Relaxed structures: Fm-3m TiN(100) on P-3m1 PdTe2(0001)

5 cells of TiN(100) on 3 of PdTe2(0001), with [001] along [11-20]; the film is strained by −0.4% and −4.2% in the plane and +1.0% along its normal. The learned potential PET-MAD placed the film on the substrate, for up to three pairs of terminations. DFT then relaxed up to 6 Å on each side of the interface, with the rest of the substrate held and the rest of the film rigid, and the same atoms of each slab alone.

The interface (30 N, 9 Pd, 18 Te and 30 Ti atoms), relaxed in r2SCAN+rVV10:
87
Lattice="4.0557 0 0 -2.0278 10.537 0 0 0 40.32" pbc="T T F"
Te 2.026 1.171 6.833
Te -0.002 4.683 6.833
Te 2.026 8.195 6.833
Pd 4.054 -0.001 8.202
Pd 2.026 3.511 8.202
Pd -0.002 7.024 8.202
Te -0.003 2.341 9.545
Te 2.025 5.853 9.545
Te -0.003 9.366 9.545
Te 2.028 1.171 12.007
Te 0 4.683 12.007
Te 2.028 8.195 12.007
Pd 0 0 13.374
Pd 2.028 3.512 13.374
Pd 0 7.025 13.374
Te 0 2.342 14.742
Te 2.028 5.854 14.742
Te 0 9.366 14.742
Te 2.014 8.201 17.047
Te 1.97 1.196 17.087
Te 0.006 4.685 17.175
Pd 1.953 10.53 18.44
Pd 0.071 7.037 18.477
Pd 1.996 3.5 18.58
Te -0.111 9.396 19.83
Te -0.128 2.228 19.904
Te 2.278 5.879 19.935
N 1.383 1.487 22.733
Ti 3.405 1.503 22.724
N -0.671 7.798 22.748
Ti -0.642 9.904 22.715
N 1.392 9.921 22.721
N -0.691 3.615 22.76
Ti 1.343 3.6 22.812
Ti -0.708 5.704 22.753
N 1.308 5.694 22.788
Ti 1.355 7.802 22.798
N 3.392 1.488 24.828
N 1.35 3.592 24.842
N -0.685 5.705 24.846
N 1.356 7.815 24.835
N -0.661 9.919 24.824
Ti 1.365 1.473 24.861
Ti -0.679 3.594 24.874
Ti 1.339 5.706 24.89
Ti -0.672 7.815 24.869
Ti 1.368 9.93 24.856
N 1.359 1.489 27.016
Ti 3.387 1.489 26.958
N -0.673 3.596 27.023
Ti 1.354 3.594 26.962
Ti -0.677 5.707 26.971
N 1.353 5.704 27.028
N -0.672 7.815 27.019
Ti 1.356 7.812 26.958
Ti -0.667 9.921 26.958
N 1.36 9.919 27.015
N 3.385 1.49 29.122
N 1.357 3.598 29.122
N -0.671 5.705 29.122
N 1.357 7.812 29.122
N -0.671 9.92 29.122
Ti 1.357 1.491 29.155
Ti -0.671 3.598 29.155
Ti 1.357 5.706 29.155
Ti -0.671 7.813 29.155
Ti 1.357 9.921 29.155
Ti 3.382 1.488 31.247
Ti 1.354 3.595 31.247
Ti -0.674 5.703 31.247
Ti 1.354 7.81 31.247
Ti -0.673 9.918 31.247
N 1.356 1.488 31.269
N -0.672 3.595 31.269
N 1.356 5.703 31.269
N -0.672 7.81 31.269
N 1.356 9.918 31.269
Ti 1.356 1.488 33.273
Ti -0.672 3.595 33.273
Ti 1.356 5.703 33.273
Ti -0.672 7.81 33.273
Ti 1.356 9.917 33.273
N 3.384 1.491 33.485
N 1.356 3.598 33.485
N -0.671 5.706 33.485
N 1.357 7.813 33.485
N -0.671 9.92 33.485

The strained slab of Fm-3m TiN(100) alone (30 N and 30 Ti atoms), relaxed in r2SCAN+rVV10:
60
Lattice="4.0557 0 0 -2.0278 10.537 0 0 0 24" pbc="T T F"
N 1.363 1.506 6.594
N -0.665 3.613 6.594
N 1.363 5.72 6.594
N -0.665 7.828 6.594
N 1.363 9.935 6.594
Ti 3.391 1.506 6.781
Ti 1.363 3.613 6.781
Ti -0.665 5.72 6.781
Ti 1.363 7.828 6.781
Ti -0.665 9.935 6.781
Ti 1.363 1.506 8.812
N 3.391 1.506 8.78
Ti -0.665 3.613 8.812
N 1.363 3.613 8.78
N -0.665 5.72 8.78
Ti 1.363 5.72 8.812
Ti -0.664 7.828 8.812
N 1.363 7.828 8.78
N -0.665 9.935 8.78
Ti 1.363 9.935 8.812
Ti 3.391 1.506 10.883
Ti 1.363 3.613 10.883
Ti -0.665 5.721 10.883
Ti 1.363 7.828 10.883
Ti -0.665 9.935 10.883
N 1.363 1.506 10.95
N -0.665 3.613 10.95
N 1.363 5.72 10.951
N -0.665 7.828 10.95
N 1.363 9.935 10.95
Ti 1.363 1.506 13.085
N 3.392 1.505 13.052
Ti -0.665 3.614 13.085
N 1.364 3.613 13.052
N -0.664 5.72 13.052
Ti 1.363 5.721 13.085
Ti -0.665 7.828 13.085
N 1.364 7.827 13.052
N -0.664 9.935 13.052
Ti 1.363 9.936 13.085
N 1.362 1.503 15.2
Ti 3.389 1.503 15.177
N -0.666 3.611 15.2
Ti 1.361 3.611 15.177
Ti -0.667 5.718 15.177
N 1.362 5.718 15.2
N -0.666 7.825 15.2
Ti 1.361 7.825 15.177
Ti -0.667 9.933 15.177
N 1.362 9.933 15.2
Ti 1.362 1.503 17.203
Ti -0.666 3.61 17.203
Ti 1.362 5.718 17.203
Ti -0.666 7.825 17.203
Ti 1.362 9.933 17.203
N 3.391 1.506 17.416
N 1.363 3.613 17.416
N -0.665 5.721 17.416
N 1.363 7.828 17.416
N -0.665 9.936 17.416
